Relaxed structures: Pm-3m ThTe(110) on Cmcm CrB(111)

4 cells of ThTe(110) on 5 of CrB(111), with [1-11] along [3-1-2]; the film is strained by +3.2% and −4.6% in the plane and +1.1% along its normal. The learned potential PET-MAD placed the film on the substrate, for up to three pairs of terminations. DFT then relaxed up to 6 Å on each side of the interface, with the rest of the substrate held and the rest of the film rigid, and the same atoms of each slab alone.

The interface (60 B, 60 Cr, 20 Te and 20 Th atoms), relaxed in r2SCAN+rVV10:
160
Lattice="-5.1316 4.0279 0 -10.2546 -8.0559 0 0 0 38.4" pbc="T T F"
B -13.858 -4.721 7.173
B -9.755 -4.721 7.173
B -10.783 -0.693 7.173
B -6.679 -0.693 7.173
B -2.576 -0.693 7.173
Cr -11.847 -4.177 7.487
Cr -7.744 -4.177 7.487
Cr -8.772 -0.149 7.487
Cr -4.668 -0.149 7.487
Cr -0.565 -0.149 7.487
B -10.801 -6.008 7.641
B -11.829 -1.98 7.641
B -7.725 -1.98 7.641
B -3.622 -1.98 7.641
B -4.65 2.048 7.641
Cr -8.756 -6.669 7.771
Cr -9.784 -2.641 7.771
Cr -5.68 -2.641 7.771
Cr -6.708 1.387 7.771
Cr -2.605 1.387 7.771
B -11.786 -5.365 9.132
B -7.683 -5.365 9.132
B -8.71 -1.337 9.132
B -4.607 -1.337 9.132
B -5.635 2.691 9.132
Cr -13.865 -4.732 9.328
Cr -9.762 -4.732 9.328
Cr -10.79 -0.704 9.328
Cr -6.686 -0.704 9.328
Cr -2.583 -0.704 9.328
Cr -10.774 -7.201 9.652
Cr -11.803 -3.173 9.652
Cr -7.699 -3.173 9.652
Cr -8.727 0.855 9.652
Cr -4.623 0.855 9.652
B -8.731 -6.581 9.848
B -9.759 -2.553 9.848
B -5.656 -2.553 9.848
B -6.684 1.475 9.848
B -2.58 1.475 9.848
B -9.752 -5.868 11.104
B -10.78 -1.84 11.104
B -6.676 -1.84 11.104
B -2.573 -1.84 11.104
B -3.601 2.188 11.104
Cr -11.804 -5.26 11.262
Cr -7.7 -5.26 11.262
Cr -8.728 -1.232 11.262
Cr -4.625 -1.232 11.262
Cr -5.653 2.796 11.262
Cr -13.859 -3.688 11.663
Cr -9.756 -3.688 11.663
Cr -5.652 -3.688 11.663
Cr -6.68 0.34 11.663
Cr -2.576 0.34 11.663
B -10.779 -7.11 11.823
B -11.807 -3.083 11.823
B -7.704 -3.083 11.823
B -8.732 0.945 11.823
B -4.628 0.945 11.823
B -11.803 -6.389 13.074
B -12.831 -2.361 13.074
B -8.727 -2.361 13.074
B -4.624 -2.361 13.074
B -5.652 1.667 13.074
Cr -9.751 -5.783 13.233
Cr -10.779 -1.755 13.233
Cr -6.676 -1.755 13.233
Cr -2.572 -1.755 13.233
Cr -3.6 2.273 13.233
Cr -8.735 -0.173 13.648
Cr -11.813 -4.206 13.673
Cr -7.711 -4.206 13.661
Cr -4.628 -0.17 13.665
Cr -0.532 -0.175 13.672
B -13.861 -3.6 13.807
B -9.761 -3.601 13.808
B -5.655 -3.597 13.801
B -6.678 0.434 13.8
B -2.579 0.438 13.809
B -9.757 -6.912 15.058
B -10.783 -2.883 15.073
B -6.678 -2.885 15.056
B -3.598 1.15 15.079
B -7.696 1.153 15.056
Cr -12.835 -2.279 15.24
Cr -8.725 -2.279 15.225
Cr -4.626 -2.273 15.236
Cr -11.805 -6.305 15.263
Cr -5.652 1.744 15.264
Cr -13.847 -4.724 15.621
Cr -9.742 -4.735 15.617
Cr -10.776 -0.706 15.586
Cr -6.646 -0.709 15.58
Cr -2.556 -0.708 15.601
B -11.819 -4.111 15.83
B -7.716 -4.124 15.799
B -8.739 -0.077 15.755
B -4.629 -0.088 15.815
B -0.536 -0.088 15.825
Cr -9.709 -6.804 17.102
Cr -10.731 -2.769 17.134
Cr -6.649 -2.802 17.121
Cr -7.656 1.187 17.125
Cr -3.548 1.216 17.141
B -12.81 -3.401 17.239
B -8.72 -3.417 17.209
B -4.592 -3.438 17.159
B -5.611 0.579 17.271
B -1.513 0.599 17.282
Cr -8.705 -1.26 17.415
Cr -4.605 -1.296 17.532
Cr -5.609 2.758 17.547
Cr -11.782 -5.259 17.569
Cr -7.658 -5.21 17.562
B -13.86 -4.705 17.745
B -10.742 -0.662 17.711
B -6.698 -0.714 17.662
B -2.571 -0.74 17.667
B -9.753 -4.689 17.787
Th -9.225 -6.882 19.731
Th -10.454 -1.947 19.941
Th -2.869 0.322 19.903
Th -6.721 -0.78 20.125
Te -7.854 -3.923 20.338
Te -4.118 -2.738 20.277
Te -5.475 2.254 20.348
Te -11.782 -4.865 20.402
Th -5.996 -3.341 22.92
Th -7.358 1.764 22.94
Th -13.746 -5.304 22.954
Th -9.826 -4.385 22.958
Te -8.566 -1.323 22.968
Te -4.786 -0.259 23.021
Te -12.371 -2.343 23.069
Te -0.932 0.718 23.072
Th -9.231 -6.846 25.71
Te -11.797 -4.832 25.71
Te -7.95 -3.825 25.71
Te -4.104 -2.818 25.71
Th -10.516 -1.811 25.71
Th -6.67 -0.804 25.71
Th -2.823 0.202 25.71
Te -5.389 2.216 25.71
Th -9.88 -4.326 28.45
Th -6.034 -3.319 28.45
Te -12.446 -2.311 28.421
Te -8.599 -1.304 28.421
Te -4.753 -0.297 28.421
Te -0.906 0.71 28.421
Th -7.319 1.716 28.45
Th -3.472 2.723 28.45
Th -9.247 -6.839 30.966
Th -10.532 -1.804 30.966
Th -6.686 -0.797 30.966
Th -2.839 0.21 30.966
Te -11.806 -4.824 31.355
Te -7.959 -3.817 31.355
Te -4.113 -2.81 31.355
Te -5.398 2.225 31.355

The strained slab of Pm-3m ThTe(110) alone (20 Te and 20 Th atoms), relaxed in r2SCAN+rVV10:
40
Lattice="-5.1316 4.0279 0 -10.2546 -8.0559 0 0 0 25.6" pbc="T T F"
Te -11.77 -4.844 7.156
Te -7.923 -3.837 7.155
Te -4.077 -2.83 7.153
Te -5.362 2.205 7.156
Th -9.203 -6.858 7.489
Th -10.488 -1.822 7.489
Th -6.642 -0.816 7.489
Th -2.796 0.191 7.489
Te -11.126 -7.362 10.047
Th -13.693 -5.348 10.025
Th -9.846 -4.341 10.026
Th -5.999 -3.333 10.026
Te -12.411 -2.327 10.047
Te -8.565 -1.32 10.047
Te -4.718 -0.313 10.047
Th -7.284 1.701 10.026
Th -9.2 -6.859 12.804
Te -11.766 -4.845 12.804
Te -7.919 -3.838 12.804
Te -4.073 -2.831 12.804
Th -10.485 -1.824 12.804
Th -6.638 -0.817 12.804
Th -2.792 0.19 12.804
Te -5.358 2.204 12.804
Te -11.129 -7.359 15.515
Th -13.695 -5.346 15.544
Th -9.849 -4.339 15.544
Th -6.002 -3.332 15.544
Te -12.414 -2.324 15.515
Te -8.568 -1.317 15.515
Te -4.721 -0.31 15.515
Th -7.287 1.703 15.544
Th -9.216 -6.852 18.061
Th -10.501 -1.817 18.061
Th -6.654 -0.81 18.061
Th -2.808 0.197 18.061
Te -11.774 -4.837 18.449
Te -7.928 -3.83 18.449
Te -4.081 -2.823 18.449
Te -5.366 2.212 18.449
